Relaxed structures from a DFT study of these cases:
- a 2-atom Cu cluster on Si(111), with one H on each top Si atom
- a single Cu adatom on Si(111), with one H on each top Si atom
- a 3-atom Cu cluster on Si(111), with one H on each top Si atom
- a 4-atom Cu cluster on Si(111), with one H on each top Si atom
- a 5-atom Cu cluster on Si(111), with one H on each top Si atom
- a 6-atom Cu cluster on Si(111), with one H on each top Si atom

They can include metastable forms and reference structures, such as a clean host or a free molecule. Learned potentials proposed many of the starting structures, and made any amorphous part.

A slab (CuH18Si54, net moment 1 μB), relaxed in r2SCAN+rVV10 with the first 27 atoms held:
73
Lattice="11.531 0 0 -5.7655 9.9861 0 0 0 28.5" pbc="T T F"
H 1.922 1.11 2
H 5.766 1.11 2
H 9.609 1.11 2
H 0 4.438 2
H 3.844 4.438 2
H 7.687 4.438 2
H -1.922 7.767 2
H 1.922 7.767 2
H 5.766 7.767 2
Si 1.922 1.11 3.496
Si 5.766 1.11 3.496
Si 9.609 1.11 3.496
Si 0 4.438 3.496
Si 3.844 4.438 3.496
Si 7.687 4.438 3.496
Si -1.922 7.767 3.496
Si 1.922 7.767 3.496
Si 5.766 7.767 3.496
Si 0 0 4.28
Si 3.844 0 4.28
Si 7.687 0 4.28
Si -1.922 3.329 4.28
Si 1.922 3.329 4.28
Si 5.766 3.329 4.28
Si -3.844 6.657 4.28
Si 0 6.657 4.28
Si 3.844 6.657 4.28
Si 0.006 0.006 6.632
Si 3.831 0.004 6.631
Si 7.686 0.001 6.606
Si -1.919 3.341 6.63
Si 1.918 3.331 6.634
Si 5.755 3.338 6.632
Si -0.009 6.649 6.63
Si 3.842 6.649 6.632
Si 7.68 6.661 6.657
Si -0.005 2.225 7.432
Si 3.836 2.224 7.433
Si 7.684 2.219 7.373
Si 1.914 5.549 7.432
Si -0.002 8.88 7.372
Si 3.838 8.879 7.373
Si 5.753 5.547 7.463
Si -1.926 5.55 7.458
Si -3.849 8.888 7.462
Si 7.681 2.195 9.703
Si 0.018 8.894 9.703
Si 3.815 8.893 9.704
Si -0.017 2.23 9.788
Si 3.837 2.223 9.791
Si -1.916 5.545 9.834
Si 5.717 5.533 9.837
Si 1.903 5.557 9.788
Si -3.855 8.925 9.837
Si 5.766 1.109 10.523
Si 9.587 1.106 10.52
Si 1.914 7.788 10.52
Si 1.906 1.153 10.597
Si 7.654 4.332 10.642
Si -0.001 4.439 10.596
Si 3.798 4.43 10.597
Si -1.846 7.849 10.642
Cu 7.68 6.662 10.711
Si 5.67 7.822 10.65
H 5.809 1.084 12.017
H 9.546 1.086 12.014
H 1.91 7.833 12.014
H 1.9 1.176 12.091
H 7.628 4.05 12.112
H 0.016 4.429 12.09
H 3.775 4.424 12.091
H -1.616 8.012 12.112
H 5.405 7.975 12.115

A slab (CuH18Si54, net moment 0.2 μB), relaxed in r2SCAN+rVV10 with the first 27 atoms held:
73
Lattice="11.531 0 0 -5.7655 9.9861 0 0 0 28.5" pbc="T T F"
H 1.922 1.11 2
H 5.766 1.11 2
H 9.609 1.11 2
H 0 4.438 2
H 3.844 4.438 2
H 7.687 4.438 2
H -1.922 7.767 2
H 1.922 7.767 2
H 5.766 7.767 2
Si 1.922 1.11 3.496
Si 5.766 1.11 3.496
Si 9.609 1.11 3.496
Si 0 4.438 3.496
Si 3.844 4.438 3.496
Si 7.687 4.438 3.496
Si -1.922 7.767 3.496
Si 1.922 7.767 3.496
Si 5.766 7.767 3.496
Si 0 0 4.28
Si 3.844 0 4.28
Si 7.687 0 4.28
Si -1.922 3.329 4.28
Si 1.922 3.329 4.28
Si 5.766 3.329 4.28
Si -3.844 6.657 4.28
Si 0 6.657 4.28
Si 3.844 6.657 4.28
Si 0 0 6.63
Si 3.836 0.007 6.626
Si 7.695 0.007 6.626
Si 1.924 3.319 6.627
Si 5.766 3.329 6.628
Si 9.607 3.318 6.626
Si 0 6.657 6.625
Si 3.853 6.66 6.627
Si 7.677 6.661 6.626
Si 0 2.218 7.412
Si 3.845 2.22 7.407
Si 7.686 2.22 7.407
Si -1.946 5.534 7.396
Si 1.945 5.534 7.398
Si 5.765 5.546 7.407
Si -3.845 8.877 7.412
Si 0 8.904 7.396
Si 3.845 8.877 7.412
Cu 0.002 6.656 9.097
Si 0.001 2.214 9.763
Si 3.84 2.215 9.755
Si 7.692 2.216 9.756
Si -1.989 5.508 9.759
Si 1.993 5.507 9.762
Si 5.767 5.552 9.755
Si -3.848 8.879 9.762
Si 3.848 8.878 9.763
Si 0 8.954 9.759
Si 1.923 1.109 10.525
Si 9.609 1.109 10.525
Si 5.766 1.171 10.543
Si 0.001 4.442 10.499
Si 3.901 4.405 10.544
Si 7.634 4.407 10.543
Si -1.918 7.765 10.498
Si 1.919 7.764 10.499
Si 5.766 7.766 10.525
H 1.928 1.112 12.021
H 5.766 1.131 12.037
H 9.605 1.112 12.021
H 3.868 4.424 12.038
H 7.668 4.426 12.037
H -0.001 4.541 11.991
H -1.833 7.715 11.991
H 1.832 7.717 11.991
H 5.766 7.761 12.021

A slab (CuH18Si54), relaxed in r2SCAN+rVV10 with the first 27 atoms held:
73
Lattice="11.531 0 0 -5.7655 9.9861 0 0 0 28.5" pbc="T T F"
H 1.922 1.11 2
H 5.766 1.11 2
H 9.609 1.11 2
H 0 4.438 2
H 3.844 4.438 2
H 7.687 4.438 2
H -1.922 7.767 2
H 1.922 7.767 2
H 5.766 7.767 2
Si 1.922 1.11 3.496
Si 5.766 1.11 3.496
Si 9.609 1.11 3.496
Si 0 4.438 3.496
Si 3.844 4.438 3.496
Si 7.687 4.438 3.496
Si -1.922 7.767 3.496
Si 1.922 7.767 3.496
Si 5.766 7.767 3.496
Si 0 0 4.28
Si 3.844 0 4.28
Si 7.687 0 4.28
Si -1.922 3.329 4.28
Si 1.922 3.329 4.28
Si 5.766 3.329 4.28
Si -3.844 6.657 4.28
Si 0 6.657 4.28
Si 3.844 6.657 4.28
Si 0.006 0.004 6.627
Si 3.837 0.004 6.627
Si 7.687 0 6.607
Si -1.915 3.332 6.627
Si 1.922 3.329 6.631
Si 5.759 3.332 6.627
Si 0 6.65 6.627
Si 3.843 6.65 6.627
Si -3.844 6.657 6.645
Si 0.002 2.221 7.414
Si 3.841 2.22 7.414
Si 7.687 2.216 7.362
Si -1.916 5.545 7.41
Si 1.922 5.546 7.414
Si 5.759 5.545 7.412
Si -3.844 8.883 7.411
Si 0.003 8.878 7.362
Si 3.84 8.879 7.361
Si 7.687 2.155 9.692
Si 0.055 8.909 9.692
Si 3.786 8.91 9.691
Si -0.003 2.218 9.767
Si 3.846 2.218 9.767
Si -1.867 5.516 9.766
Si 5.71 5.517 9.768
Si 1.921 5.551 9.767
Si -3.844 8.94 9.768
Cu 7.685 6.659 10.413
Si 5.771 1.107 10.507
Si 9.602 1.106 10.507
Si 7.688 4.331 10.516
Si -1.829 7.82 10.516
Si 1.921 7.775 10.507
Si 5.67 7.822 10.517
Si 1.921 1.147 10.56
Si 0.031 4.42 10.559
Si 3.811 4.42 10.56
H 5.812 1.083 12.002
H 9.561 1.082 12.001
H 7.69 4.271 12.014
H -1.776 7.848 12.014
H 1.922 7.823 12.002
H 5.617 7.853 12.014
H 1.921 1.125 12.055
H 0.011 4.432 12.054
H 3.829 4.431 12.055

A slab (CuH18Si54), relaxed in PBEsol with the first 27 atoms held:
73
Lattice="11.531 0 0 -5.7655 9.9861 0 0 0 28.5" pbc="T T F"
H 1.922 1.11 2
H 5.766 1.11 2
H 9.609 1.11 2
H 0 4.438 2
H 3.844 4.438 2
H 7.687 4.438 2
H -1.922 7.767 2
H 1.922 7.767 2
H 5.766 7.767 2
Si 1.922 1.11 3.496
Si 5.766 1.11 3.496
Si 9.609 1.11 3.496
Si 0 4.438 3.496
Si 3.844 4.438 3.496
Si 7.687 4.438 3.496
Si -1.922 7.767 3.496
Si 1.922 7.767 3.496
Si 5.766 7.767 3.496
Si 0 0 4.28
Si 3.844 0 4.28
Si 7.687 0 4.28
Si -1.922 3.329 4.28
Si 1.922 3.329 4.28
Si 5.766 3.329 4.28
Si -3.844 6.657 4.28
Si 0 6.657 4.28
Si 3.844 6.657 4.28
Si 0 0 6.627
Si 3.835 0.006 6.623
Si 7.695 0.006 6.624
Si 1.923 3.319 6.624
Si 5.766 3.329 6.625
Si 9.608 3.319 6.624
Si 0 6.657 6.623
Si 3.853 6.661 6.624
Si 7.678 6.662 6.623
Si 0 2.217 7.406
Si 3.845 2.22 7.399
Si 7.686 2.22 7.399
Si -1.945 5.535 7.391
Si 1.945 5.535 7.392
Si 5.765 5.546 7.399
Si -3.845 8.878 7.406
Si 0 8.903 7.391
Si 3.845 8.877 7.406
Cu 0.002 6.656 9.095
Si 3.838 2.215 9.744
Si 7.694 2.215 9.745
Si 5.766 5.555 9.745
Si 0 2.215 9.753
Si -1.996 5.505 9.751
Si 1.997 5.504 9.753
Si -3.848 8.879 9.753
Si 3.848 8.879 9.753
Si 0 8.962 9.751
Si 1.922 1.109 10.514
Si 9.61 1.109 10.514
Si 5.766 1.178 10.535
Si 0 4.445 10.483
Si 3.905 4.403 10.535
Si 7.628 4.404 10.535
Si -1.916 7.764 10.482
Si 1.917 7.763 10.483
Si 5.766 7.767 10.514
H 1.928 1.113 12.021
H 5.765 1.137 12.04
H 9.604 1.113 12.021
H 3.869 4.423 12.041
H 7.663 4.424 12.04
H -0.001 4.547 11.986
H -1.828 7.713 11.986
H 1.827 7.713 11.986
H 5.766 7.761 12.021

A slab (CuH18Si54), relaxed in rev-vdW-DF2 with the first 27 atoms held:
73
Lattice="11.531 0 0 -5.7655 9.9861 0 0 0 28.5" pbc="T T F"
H 1.922 1.11 2
H 5.766 1.11 2
H 9.609 1.11 2
H 0 4.438 2
H 3.844 4.438 2
H 7.687 4.438 2
H -1.922 7.767 2
H 1.922 7.767 2
H 5.766 7.767 2
Si 1.922 1.11 3.496
Si 5.766 1.11 3.496
Si 9.609 1.11 3.496
Si 0 4.438 3.496
Si 3.844 4.438 3.496
Si 7.687 4.438 3.496
Si -1.922 7.767 3.496
Si 1.922 7.767 3.496
Si 5.766 7.767 3.496
Si 0 0 4.28
Si 3.844 0 4.28
Si 7.687 0 4.28
Si -1.922 3.329 4.28
Si 1.922 3.329 4.28
Si 5.766 3.329 4.28
Si -3.844 6.657 4.28
Si 0 6.657 4.28
Si 3.844 6.657 4.28
Si 0 0 6.639
Si 3.836 0.006 6.636
Si 7.696 0.006 6.636
Si 1.923 3.318 6.636
Si 5.766 3.329 6.637
Si 9.608 3.318 6.636
Si 0 6.657 6.627
Si 3.853 6.661 6.636
Si 7.678 6.661 6.636
Si 0 2.218 7.432
Si 3.845 2.22 7.424
Si 7.686 2.22 7.424
Si -1.946 5.534 7.418
Si 1.946 5.534 7.417
Si 5.766 5.546 7.424
Si -3.845 8.877 7.432
Si 0 8.904 7.418
Si 3.845 8.877 7.432
Cu -0.001 6.658 9.072
Si 0 2.213 9.79
Si 3.838 2.217 9.78
Si 7.692 2.216 9.781
Si -1.992 5.507 9.796
Si 1.99 5.508 9.795
Si 5.765 5.554 9.78
Si -3.848 8.879 9.79
Si 3.848 8.879 9.79
Si 0 8.958 9.796
Si -0.001 4.439 10.54
Si -1.921 7.767 10.54
Si 1.921 7.767 10.54
Si 1.922 1.11 10.56
Si 9.608 1.11 10.561
Si 5.765 1.178 10.581
Si 3.901 4.405 10.58
Si 7.628 4.404 10.581
Si 5.765 7.766 10.561
H 0 4.528 12.044
H -1.843 7.722 12.044
H 1.843 7.722 12.044
H 1.929 1.113 12.066
H 5.765 1.143 12.085
H 9.602 1.114 12.067
H 3.871 4.422 12.085
H 7.658 4.422 12.086
H 5.766 7.759 12.067

A slab (Cu2H18Si54), relaxed in r2SCAN+rVV10 with the first 27 atoms held:
74
Lattice="11.531 0 0 -5.7655 9.9861 0 0 0 28.5" pbc="T T F"
H 1.922 1.11 2
H 5.766 1.11 2
H 9.609 1.11 2
H 0 4.438 2
H 3.844 4.438 2
H 7.687 4.438 2
H -1.922 7.767 2
H 1.922 7.767 2
H 5.766 7.767 2
Si 1.922 1.11 3.496
Si 5.766 1.11 3.496
Si 9.609 1.11 3.496
Si 0 4.438 3.496
Si 3.844 4.438 3.496
Si 7.687 4.438 3.496
Si -1.922 7.767 3.496
Si 1.922 7.767 3.496
Si 5.766 7.767 3.496
Si 0 0 4.28
Si 3.844 0 4.28
Si 7.687 0 4.28
Si -1.922 3.329 4.28
Si 1.922 3.329 4.28
Si 5.766 3.329 4.28
Si -3.844 6.657 4.28
Si 0 6.657 4.28
Si 3.844 6.657 4.28
Si 7.685 0.012 6.613
Si -1.922 3.332 6.633
Si 1.919 3.327 6.633
Si 5.76 3.332 6.634
Si -3.847 6.668 6.643
Si -0.004 6.654 6.631
Si 3.841 6.654 6.631
Si -5.757 9.985 6.634
Si -1.936 9.984 6.634
Si -0.004 2.218 7.427
Si 3.838 2.217 7.429
Si 7.683 2.225 7.418
Si 1.916 5.547 7.426
Si -1.93 5.552 7.436
Si 5.762 5.552 7.438
Si 0 8.885 7.383
Si 3.835 8.885 7.384
Si -3.849 8.878 7.478
Si 0.012 8.885 9.718
Si 3.818 8.886 9.719
Si -0.002 2.206 9.782
Si 3.832 2.205 9.784
Si 7.682 2.224 9.768
Si -1.927 5.528 9.799
Si 1.913 5.544 9.781
Si 5.752 5.527 9.8
Si -3.853 8.854 9.883
Si 5.763 1.101 10.532
Si 9.595 1.102 10.532
Si -1.863 7.754 10.547
Si 1.913 7.775 10.517
Si 1.912 1.108 10.582
Si -0.002 4.424 10.554
Si 3.824 4.423 10.555
Si 7.677 4.428 10.576
Si 5.687 7.749 10.553
H 5.765 1.068 12.027
H 9.591 1.071 12.027
H -0.004 4.428 12.049
H -1.247 7.765 12.05
H 1.91 7.814 12.012
H 5.057 7.754 12.05
H 1.909 1.152 12.078
H 3.821 4.428 12.051
H 7.673 4.361 12.067
Cu -2.744 7.585 12.642
Cu 6.554 7.575 12.651

A slab (Cu2H18Si54), relaxed in r2SCAN+rVV10 with the first 27 atoms held:
74
Lattice="11.531 0 0 -5.7655 9.9861 0 0 0 28.5" pbc="T T F"
H 1.922 1.11 2
H 5.766 1.11 2
H 9.609 1.11 2
H 0 4.438 2
H 3.844 4.438 2
H 7.687 4.438 2
H -1.922 7.767 2
H 1.922 7.767 2
H 5.766 7.767 2
Si 1.922 1.11 3.496
Si 5.766 1.11 3.496
Si 9.609 1.11 3.496
Si 0 4.438 3.496
Si 3.844 4.438 3.496
Si 7.687 4.438 3.496
Si -1.922 7.767 3.496
Si 1.922 7.767 3.496
Si 5.766 7.767 3.496
Si 0 0 4.28
Si 3.844 0 4.28
Si 7.687 0 4.28
Si -1.922 3.329 4.28
Si 1.922 3.329 4.28
Si 5.766 3.329 4.28
Si -3.844 6.657 4.28
Si 0 6.657 4.28
Si 3.844 6.657 4.28
Si 3.844 0.008 6.64
Si -1.922 3.341 6.608
Si 1.934 3.325 6.63
Si 5.754 3.325 6.63
Si 0.003 6.659 6.63
Si 3.844 6.654 6.629
Si 7.685 6.659 6.63
Si 1.922 9.982 6.627
Si 5.766 9.982 6.627
Si -0.004 2.226 7.368
Si 7.692 2.225 7.368
Si 1.924 5.543 7.416
Si 5.765 5.544 7.416
Si -1.921 5.552 7.407
Si -3.841 8.877 7.423
Si -0.001 8.877 7.424
Si 3.844 8.873 7.413
Si 3.844 2.217 7.468
Si -0.021 2.227 9.7
Si 7.709 2.228 9.7
Si -1.922 5.55 9.755
Si 1.928 5.529 9.767
Si 5.76 5.529 9.767
Si -3.85 8.851 9.782
Si 0.007 8.85 9.783
Si 3.844 8.869 9.765
Si 3.844 2.192 9.874
Si 1.851 1.088 10.521
Si 5.838 1.088 10.52
Si 9.61 1.114 10.49
Si -0.005 4.427 10.508
Si 7.693 4.427 10.508
Si 1.932 7.746 10.532
Si 5.756 7.746 10.532
Si 3.844 4.43 10.562
Si -1.922 7.756 10.555
H 1.228 1.085 12.021
H 6.454 1.09 12.021
H 9.61 1.153 11.986
H -0.007 4.39 12.004
H 7.697 4.39 12.004
H -1.921 7.69 12.046
H 1.933 7.75 12.028
H 5.757 7.75 12.028
H 3.845 4.479 12.057
Cu 2.725 0.932 12.619
Cu 4.955 0.936 12.616

A slab (Cu2H18Si54), relaxed in r2SCAN+rVV10 with the first 27 atoms held:
74
Lattice="11.531 0 0 -5.7655 9.9861 0 0 0 28.5" pbc="T T F"
H 1.922 1.11 2
H 5.766 1.11 2
H 9.609 1.11 2
H 0 4.438 2
H 3.844 4.438 2
H 7.687 4.438 2
H -1.922 7.767 2
H 1.922 7.767 2
H 5.766 7.767 2
Si 1.922 1.11 3.496
Si 5.766 1.11 3.496
Si 9.609 1.11 3.496
Si 0 4.438 3.496
Si 3.844 4.438 3.496
Si 7.687 4.438 3.496
Si -1.922 7.767 3.496
Si 1.922 7.767 3.496
Si 5.766 7.767 3.496
Si 0 0 4.28
Si 3.844 0 4.28
Si 7.687 0 4.28
Si -1.922 3.329 4.28
Si 1.922 3.329 4.28
Si 5.766 3.329 4.28
Si -3.844 6.657 4.28
Si 0 6.657 4.28
Si 3.844 6.657 4.28
Si 0.002 0.002 6.629
Si 3.839 0.009 6.633
Si 7.694 0.001 6.628
Si 1.923 3.33 6.625
Si 5.76 3.316 6.644
Si 9.608 3.323 6.631
Si 7.671 6.65 6.639
Si 0.001 6.657 6.6
Si 3.846 6.656 6.628
Si 0.004 2.22 7.417
Si 7.688 2.213 7.439
Si -1.915 5.554 7.375
Si 1.916 5.554 7.376
Si -3.844 8.875 7.413
Si 0 8.87 7.372
Si 3.85 8.875 7.416
Si 3.833 2.225 7.451
Si 5.748 5.529 7.45
Si 1.979 5.534 9.703
Si -1.855 5.582 9.71
Si 0.02 8.832 9.706
Si 0.01 2.234 9.769
Si 3.844 2.228 9.827
Si 7.702 2.212 9.81
Si 5.754 5.576 9.825
Si -3.833 8.888 9.764
Si 3.845 8.884 9.767
Si 5.768 1.045 10.488
Si 1.921 1.111 10.543
Si 9.632 1.111 10.542
Si 0.048 4.465 10.493
Si 7.78 4.472 10.461
Si 1.933 7.737 10.492
Si -1.906 7.778 10.505
Si 5.776 7.801 10.538
Si 3.828 4.414 10.699
Cu 5.986 4.356 11.923
H 5.697 0.622 12.046
H 1.906 1.094 12.04
H 9.636 1.102 12.038
H 0.033 4.492 11.989
H 7.84 4.599 12.003
H 1.901 7.734 11.989
H -1.878 7.761 12.001
H 5.775 7.808 12.036
H 3.276 4.609 12.078
Cu 5.487 2.22 12.403

A slab (Cu2H18Si54), relaxed in r2SCAN+rVV10 with the first 27 atoms held:
74
Lattice="11.531 0 0 -5.7655 9.9861 0 0 0 28.5" pbc="T T F"
H 1.922 1.11 2
H 5.766 1.11 2
H 9.609 1.11 2
H 0 4.438 2
H 3.844 4.438 2
H 7.687 4.438 2
H -1.922 7.767 2
H 1.922 7.767 2
H 5.766 7.767 2
Si 1.922 1.11 3.496
Si 5.766 1.11 3.496
Si 9.609 1.11 3.496
Si 0 4.438 3.496
Si 3.844 4.438 3.496
Si 7.687 4.438 3.496
Si -1.922 7.767 3.496
Si 1.922 7.767 3.496
Si 5.766 7.767 3.496
Si 0 0 4.28
Si 3.844 0 4.28
Si 7.687 0 4.28
Si -1.922 3.329 4.28
Si 1.922 3.329 4.28
Si 5.766 3.329 4.28
Si -3.844 6.657 4.28
Si 0 6.657 4.28
Si 3.844 6.657 4.28
Si 0.015 0.002 6.63
Si 3.829 0.002 6.63
Si 7.688 0 6.592
Si -1.913 3.341 6.63
Si 1.922 3.329 6.631
Si 5.757 3.341 6.63
Si -0.006 6.644 6.63
Si 3.85 6.644 6.63
Si -3.844 6.657 6.658
Si 7.688 2.216 7.343
Si 0.003 8.878 7.343
Si 3.842 8.877 7.344
Si 0.002 2.221 7.422
Si 3.841 2.221 7.422
Si 1.922 5.545 7.423
Si -1.924 5.549 7.47
Si 5.767 5.548 7.47
Si -3.844 8.875 7.469
Si 7.689 2.195 9.661
Si 0.022 8.887 9.661
Si 3.832 8.883 9.662
Si -0.004 2.219 9.778
Si 3.847 2.217 9.778
Si 1.92 5.552 9.778
Si -1.905 5.538 9.854
Si 5.745 5.533 9.853
Si -3.841 8.901 9.853
Si 5.788 1.097 10.474
Si 9.59 1.094 10.474
Si 1.925 7.791 10.474
Si 1.921 1.136 10.58
Si 7.681 4.313 10.647
Si 0.019 4.427 10.581
Si 3.82 4.425 10.58
Si -1.817 7.835 10.646
Si 5.667 7.824 10.653
Cu -3.837 6.654 10.796
H 5.839 1.067 11.969
H 9.538 1.066 11.969
H 1.924 7.85 11.969
H 1.922 1.169 12.075
H 7.677 3.905 12.081
H 0.049 4.41 12.076
H 3.792 4.408 12.075
H -1.465 8.043 12.081
H 5.298 8.037 12.083
Cu 7.647 6.681 13.04

A slab (Cu2H18Si54), relaxed in r2SCAN+rVV10 with the first 27 atoms held:
74
Lattice="11.531 0 0 -5.7655 9.9861 0 0 0 28.5" pbc="T T F"
H 1.922 1.11 2
H 5.766 1.11 2
H 9.609 1.11 2
H 0 4.438 2
H 3.844 4.438 2
H 7.687 4.438 2
H -1.922 7.767 2
H 1.922 7.767 2
H 5.766 7.767 2
Si 1.922 1.11 3.496
Si 5.766 1.11 3.496
Si 9.609 1.11 3.496
Si 0 4.438 3.496
Si 3.844 4.438 3.496
Si 7.687 4.438 3.496
Si -1.922 7.767 3.496
Si 1.922 7.767 3.496
Si 5.766 7.767 3.496
Si 0 0 4.28
Si 3.844 0 4.28
Si 7.687 0 4.28
Si -1.922 3.329 4.28
Si 1.922 3.329 4.28
Si 5.766 3.329 4.28
Si -3.844 6.657 4.28
Si 0 6.657 4.28
Si 3.844 6.657 4.28
Si 0.006 0.003 6.622
Si 3.838 0.003 6.622
Si 7.687 0.002 6.622
Si 5.768 3.329 6.635
Si 9.607 3.329 6.635
Si 1.922 3.351 6.635
Si 0.006 6.649 6.627
Si 3.839 6.649 6.627
Si 7.688 6.653 6.63
Si 0.007 2.223 7.406
Si 3.837 2.223 7.406
Si 7.688 2.216 7.434
Si -1.92 5.548 7.419
Si 5.764 5.548 7.419
Si -3.843 8.874 7.407
Si -0.005 8.873 7.369
Si 3.849 8.873 7.37
Si 1.922 5.563 7.467
Si 0.04 8.828 9.707
Si 3.805 8.829 9.708
Si 0.035 2.233 9.758
Si 3.81 2.233 9.758
Si 7.687 2.225 9.804
Si -1.918 5.54 9.772
Si 5.761 5.541 9.772
Si 1.922 5.611 9.84
Si -3.843 8.861 9.757
Si 5.73 1.082 10.434
Si 9.646 1.084 10.434
Si 1.922 1.087 10.529
Si 7.687 4.45 10.547
Si -1.902 7.771 10.498
Si 5.747 7.771 10.499
Si 0.007 4.447 10.551
Si 3.836 4.447 10.551
Si 1.922 7.807 10.697
H 5.657 0.982 12.01
H 9.724 0.986 12.011
H 1.924 1.098 12.025
H -0.03 4.412 12.046
H 3.877 4.411 12.046
H 7.689 4.46 12.043
H -1.864 7.802 11.999
H 5.711 7.802 12
Cu 0.786 9.5 12.081
Cu 3.066 9.505 12.08
H 7.691 0.008 13.194

A slab (Cu2H18Si54), relaxed in PBEsol with the first 27 atoms held:
74
Lattice="11.531 0 0 -5.7655 9.9861 0 0 0 28.5" pbc="T T F"
H 1.922 1.11 2
H 5.766 1.11 2
H 9.609 1.11 2
H 0 4.438 2
H 3.844 4.438 2
H 7.687 4.438 2
H -1.922 7.767 2
H 1.922 7.767 2
H 5.766 7.767 2
Si 1.922 1.11 3.496
Si 5.766 1.11 3.496
Si 9.609 1.11 3.496
Si 0 4.438 3.496
Si 3.844 4.438 3.496
Si 7.687 4.438 3.496
Si -1.922 7.767 3.496
Si 1.922 7.767 3.496
Si 5.766 7.767 3.496
Si 0 0 4.28
Si 3.844 0 4.28
Si 7.687 0 4.28
Si -1.922 3.329 4.28
Si 1.922 3.329 4.28
Si 5.766 3.329 4.28
Si -3.844 6.657 4.28
Si 0 6.657 4.28
Si 3.844 6.657 4.28
Si 3.844 0.01 6.638
Si -1.922 3.345 6.604
Si 1.938 3.323 6.629
Si 5.75 3.323 6.629
Si 0.004 6.659 6.627
Si 3.844 6.653 6.626
Si 7.684 6.659 6.627
Si 1.922 9.981 6.624
Si 5.766 9.982 6.624
Si -0.006 2.227 7.358
Si 7.693 2.227 7.358
Si 1.924 5.542 7.41
Si 5.764 5.542 7.411
Si -1.922 5.555 7.404
Si -3.842 8.877 7.418
Si -0.002 8.877 7.418
Si 3.844 8.872 7.407
Si 3.844 2.215 7.477
Si -0.029 2.234 9.687
Si 7.716 2.234 9.686
Si 1.929 5.525 9.759
Si 5.758 5.525 9.76
Si -1.922 5.559 9.75
Si -3.853 8.847 9.773
Si 0.01 8.847 9.774
Si 3.844 8.868 9.755
Si 3.843 2.181 9.886
Si 1.836 1.085 10.503
Si 5.851 1.086 10.502
Si 9.609 1.112 10.479
Si -0.008 4.431 10.498
Si 7.695 4.431 10.498
Si 1.934 7.742 10.52
Si 5.753 7.742 10.52
Si 3.844 4.425 10.556
Si -1.922 7.766 10.552
H 1.213 1.08 12.018
H 6.471 1.082 12.018
H 9.609 1.154 11.986
H -0.01 4.39 12.005
H 7.697 4.389 12.005
H 1.934 7.748 12.027
H 5.754 7.748 12.027
H 3.844 4.478 12.064
H -1.922 7.703 12.055
Cu 2.729 0.921 12.58
Cu 4.954 0.923 12.578

A slab (Cu2H18Si54), relaxed in rev-vdW-DF2 with the first 27 atoms held:
74
Lattice="11.531 0 0 -5.7655 9.9861 0 0 0 28.5" pbc="T T F"
H 1.922 1.11 2
H 5.766 1.11 2
H 9.609 1.11 2
H 0 4.438 2
H 3.844 4.438 2
H 7.687 4.438 2
H -1.922 7.767 2
H 1.922 7.767 2
H 5.766 7.767 2
Si 1.922 1.11 3.496
Si 5.766 1.11 3.496
Si 9.609 1.11 3.496
Si 0 4.438 3.496
Si 3.844 4.438 3.496
Si 7.687 4.438 3.496
Si -1.922 7.767 3.496
Si 1.922 7.767 3.496
Si 5.766 7.767 3.496
Si 0 0 4.28
Si 3.844 0 4.28
Si 7.687 0 4.28
Si -1.922 3.329 4.28
Si 1.922 3.329 4.28
Si 5.766 3.329 4.28
Si -3.844 6.657 4.28
Si 0 6.657 4.28
Si 3.844 6.657 4.28
Si 3.844 0.008 6.649
Si -1.922 3.341 6.615
Si 1.936 3.325 6.639
Si 5.752 3.325 6.639
Si 0.003 6.659 6.639
Si 3.844 6.654 6.637
Si 7.684 6.659 6.639
Si 1.922 9.982 6.635
Si 5.766 9.982 6.635
Si -0.005 2.226 7.383
Si 7.692 2.226 7.384
Si 1.924 5.543 7.433
Si 5.764 5.543 7.433
Si -1.922 5.552 7.423
Si -3.842 8.877 7.441
Si -0.002 8.877 7.441
Si 3.844 8.873 7.431
Si 3.844 2.215 7.492
Si -0.021 2.229 9.722
Si 7.708 2.229 9.722
Si -1.922 5.55 9.778
Si 1.928 5.529 9.792
Si 5.76 5.529 9.792
Si -3.85 8.85 9.808
Si 0.006 8.85 9.808
Si 3.844 8.87 9.79
Si 3.844 2.19 9.909
Si 9.609 1.116 10.522
Si -0.006 4.427 10.54
Si 7.693 4.427 10.54
Si 1.845 1.085 10.56
Si 5.843 1.085 10.559
Si 3.844 4.432 10.598
Si 1.932 7.746 10.565
Si 5.755 7.746 10.565
Si -1.922 7.755 10.588
H 9.609 1.156 12.028
H -0.01 4.391 12.046
H 7.698 4.391 12.046
H 1.21 1.069 12.056
H 6.476 1.07 12.056
H 3.844 4.488 12.103
H -1.922 7.685 12.089
H 1.932 7.749 12.072
H 5.756 7.749 12.072
Cu 4.966 0.95 12.704
Cu 2.719 0.95 12.704
